Relaxed structures: P63mc ZnO(11-20) on Pnma CaTiO3(010)

1 cell of ZnO(11-20) on 1 of CaTiO3(010), with [0001] along [001]; the film is strained by +3.1% and −2.8% in the plane and +0.1% along its normal. The learned potential PET-MAD placed the film on the substrate, for up to three pairs of terminations. DFT then relaxed up to 6 Å on each side of the interface, with the rest of the substrate held and the rest of the film rigid, and the same atoms of each slab alone.

The interface (10 Ca, 58 O, 10 Ti and 28 Zn atoms), relaxed in r2SCAN+rVV10:
106
Lattice="5.3625 0 0 0 5.4441 0 0 0 53.76" pbc="T T F"
O 3.027 2.587 6.927
O 5.021 5.307 6.927
Ca 2.774 0.259 7.136
Ca 5.277 2.984 7.137
O 1.096 1.595 8.543
O 1.587 4.319 8.543
Ti 0.003 0.055 8.779
Ti 2.682 2.776 8.778
O 3.775 1.091 9.091
O 4.27 3.814 9.09
O 0.396 0.098 10.738
O 2.286 2.821 10.739
Ca 5.337 2.506 10.764
Ca 2.708 5.226 10.764
O 3.803 1.143 12.321
O 4.24 3.865 12.321
Ti 0 0 12.625
Ti 2.681 2.722 12.625
O 1.122 1.579 12.929
O 1.559 4.302 12.929
Ca 2.637 0.225 14.53
O 3.089 2.623 14.53
Ca 0.044 2.947 14.53
O 4.954 5.345 14.53
O 1.122 1.579 16.131
O 1.559 4.302 16.131
Ti 0 0 16.435
Ti 2.681 2.722 16.435
O 3.803 1.143 16.739
O 4.24 3.865 16.739
O 0.408 0.099 18.34
Ca 5.319 2.497 18.34
O 2.273 2.821 18.34
Ca 2.725 5.219 18.34
O 3.807 1.139 19.909
O 4.237 3.862 19.962
Ti 0 0.019 20.237
Ti 2.687 2.722 20.24
O 1.126 1.568 20.518
O 1.553 4.287 20.552
Ca 2.617 0.226 22.136
O 3.078 2.534 22.144
Ca 0.056 2.963 22.13
O 4.959 5.429 22.147
O 1.614 4.257 23.671
O 1.094 1.555 23.851
Ti 2.661 2.797 24.025
Ti 5.254 0.107 24.052
O 4.413 3.68 24.063
O 3.616 0.898 24.457
Zn 2.38 5.247 25.701
O 2.802 3.285 25.939
Zn 4.89 3.298 25.906
O 0.378 5.164 25.923
O 2.921 0.554 27.46
Zn 4.881 0.566 27.459
O 0.183 2.416 27.453
Zn 2.161 2.366 27.499
Zn 2.186 5.103 29.044
O 2.879 3.265 29.092
Zn 4.848 3.292 29.087
O 0.21 5.12 29.075
O 2.883 0.536 30.675
Zn 4.857 0.549 30.685
O 0.201 2.388 30.677
Zn 2.177 2.372 30.693
O 2.886 3.262 32.293
Zn 4.867 3.268 32.293
O 0.205 5.11 32.293
Zn 2.186 5.104 32.293
O 2.886 0.54 33.91
Zn 4.867 0.546 33.91
O 0.205 2.388 33.911
Zn 2.186 2.382 33.91
O 2.886 3.262 35.528
Zn 4.867 3.268 35.528
O 0.205 5.11 35.528
Zn 2.186 5.104 35.528
O 2.886 0.54 37.145
Zn 4.867 0.546 37.145
O 0.205 2.388 37.146
Zn 2.186 2.382 37.145
O 2.886 3.262 38.762
Zn 4.867 3.268 38.763
O 0.205 5.11 38.763
Zn 2.186 5.104 38.763
O 2.886 0.54 40.38
Zn 4.867 0.546 40.38
O 0.205 2.388 40.381
Zn 2.186 2.382 40.38
O 2.886 3.262 41.997
Zn 4.867 3.268 41.998
O 0.205 5.11 41.998
Zn 2.186 5.104 41.998
O 2.878 0.525 43.62
Zn 4.855 0.566 43.587
O 0.196 2.406 43.621
Zn 2.174 2.364 43.589
O 2.89 3.235 45.222
O 0.21 5.144 45.223
Zn 4.864 3.322 45.266
Zn 2.183 5.057 45.268
Zn 4.713 0.784 46.595
Zn 2.029 2.153 46.598
O 2.895 0.512 46.833
O 0.212 2.429 46.834

The strained slab of P63mc ZnO(11-20) alone (28 O and 28 Zn atoms), relaxed in r2SCAN+rVV10:
56
Lattice="5.3625 0 0 0 5.4441 0 0 0 34.56" pbc="T T F"
O 2.92 3.231 6.787
O 0.237 5.149 6.785
Zn 4.737 3.505 7.025
Zn 2.053 4.873 7.022
O 2.915 0.51 8.399
Zn 4.888 0.597 8.353
Zn 2.208 2.332 8.351
O 0.235 2.42 8.398
O 2.902 3.243 9.999
Zn 4.88 3.286 10.033
O 0.221 5.127 9.998
Zn 2.198 5.083 10.032
O 2.909 0.537 11.626
Zn 4.888 0.547 11.619
O 0.228 2.387 11.625
Zn 2.206 2.375 11.618
O 2.904 3.259 13.233
Zn 4.885 3.265 13.233
O 0.223 5.106 13.234
Zn 2.203 5.101 13.233
O 2.904 0.537 14.851
Zn 4.885 0.543 14.851
O 0.223 2.384 14.851
Zn 2.203 2.378 14.851
O 2.904 3.259 16.468
Zn 4.885 3.265 16.468
O 0.223 5.106 16.469
Zn 2.203 5.101 16.468
O 2.904 0.537 18.085
Zn 4.885 0.543 18.086
O 0.223 2.384 18.086
Zn 2.203 2.378 18.086
O 2.904 3.259 19.703
Zn 4.885 3.265 19.703
O 0.223 5.106 19.704
Zn 2.203 5.101 19.703
O 2.904 0.537 21.32
Zn 4.885 0.543 21.321
O 0.223 2.384 21.321
Zn 2.203 2.378 21.321
O 2.904 3.259 22.938
Zn 4.885 3.265 22.938
O 0.223 5.106 22.939
Zn 2.203 5.101 22.938
Zn 4.873 0.562 24.527
Zn 2.192 2.361 24.529
O 2.895 0.522 24.56
O 0.214 2.403 24.561
O 2.908 3.231 26.163
Zn 4.882 3.318 26.206
O 0.228 5.141 26.163
Zn 2.201 5.054 26.208
Zn 4.731 0.781 27.535
Zn 2.046 2.15 27.539
O 2.913 0.509 27.773
O 0.23 2.425 27.775

The interface (10 Ca, 58 O, 10 Ti and 28 Zn atoms), relaxed in r2SCAN+rVV10:
106
Lattice="5.3625 0 0 0 5.4441 0 0 0 53.76" pbc="T T F"
O 3.849 1.16 6.772
O 4.197 3.883 6.769
Ti 5.262 0.09 7.127
Ti 2.783 2.813 7.127
O 1.206 1.425 7.293
O 1.479 4.148 7.295
Ca 2.592 0.178 8.796
Ca 0.092 2.899 8.797
O 3.115 2.633 8.933
O 4.931 5.353 8.933
O 1.131 1.59 10.509
O 1.552 4.312 10.51
Ti 2.668 2.653 10.848
Ti 0.013 5.375 10.85
O 3.813 1.172 11.152
O 4.233 3.894 11.152
O 0.408 0.099 12.719
Ca 5.319 2.497 12.719
O 2.273 2.821 12.719
Ca 2.725 5.219 12.719
O 3.803 1.143 14.32
O 4.24 3.865 14.32
Ti 0 0 14.624
Ti 2.681 2.722 14.624
O 1.122 1.579 14.928
O 1.559 4.302 14.928
Ca 2.637 0.225 16.529
O 3.089 2.623 16.529
Ca 0.044 2.947 16.529
O 4.954 5.345 16.529
O 1.122 1.579 18.13
O 1.559 4.302 18.13
Ti 0 0 18.434
Ti 2.681 2.722 18.434
O 3.803 1.143 18.738
O 4.24 3.865 18.738
O 0.382 0.065 20.329
Ca 5.316 2.486 20.326
O 2.301 2.852 20.329
Ca 2.712 5.233 20.322
O 3.818 1.156 21.969
O 4.244 3.862 22.05
Ti 2.625 2.705 22.251
Ti 0.004 5.395 22.263
O 1.136 1.575 22.371
O 1.563 4.296 22.511
Ca 2.699 0.208 23.993
Ca 5.234 2.638 23.961
O 5.15 0.159 24.163
O 2.917 2.54 24.191
O 0.415 3.188 26.039
Zn 2.379 3.151 26.019
O 3.041 4.986 26.084
Zn 5.012 5.002 26.063
Zn 2.353 0.442 27.648
O 0.377 0.463 27.618
O 3.074 2.276 27.618
Zn 5.051 2.307 27.618
O 0.39 3.178 29.239
Zn 2.365 3.174 29.229
Zn 5.041 5.014 29.239
O 3.068 5.01 29.257
O 0.387 0.454 30.846
O 3.069 2.296 30.845
Zn 5.045 2.293 30.847
Zn 2.362 0.459 30.856
O 0.39 3.171 32.459
Zn 2.37 3.178 32.459
O 3.071 5.019 32.459
Zn 5.051 5.013 32.459
O 0.39 0.45 34.076
Zn 2.37 0.456 34.077
O 3.071 2.297 34.077
Zn 5.051 2.291 34.076
O 0.39 3.171 35.694
Zn 2.37 3.178 35.694
O 3.071 5.019 35.694
Zn 5.051 5.013 35.694
O 0.39 0.45 37.311
Zn 2.37 0.456 37.311
O 3.071 2.297 37.312
Zn 5.051 2.291 37.311
O 0.39 3.171 38.928
Zn 2.37 3.178 38.929
O 3.071 5.019 38.929
Zn 5.051 5.013 38.929
O 0.39 0.45 40.546
Zn 2.37 0.456 40.546
O 3.071 2.297 40.547
Zn 5.051 2.291 40.546
O 0.39 3.171 42.163
Zn 2.37 3.178 42.164
O 3.071 5.019 42.164
Zn 5.051 5.013 42.164
O 0.381 0.434 43.786
Zn 2.359 0.475 43.753
O 3.062 2.315 43.787
Zn 5.04 2.273 43.755
O 0.394 3.144 45.388
Zn 2.367 3.231 45.432
Zn 5.048 4.966 45.434
O 3.076 5.053 45.389
Zn 2.216 0.694 46.761
Zn 4.894 2.062 46.764
O 0.398 0.422 46.999
O 3.078 2.338 47.001
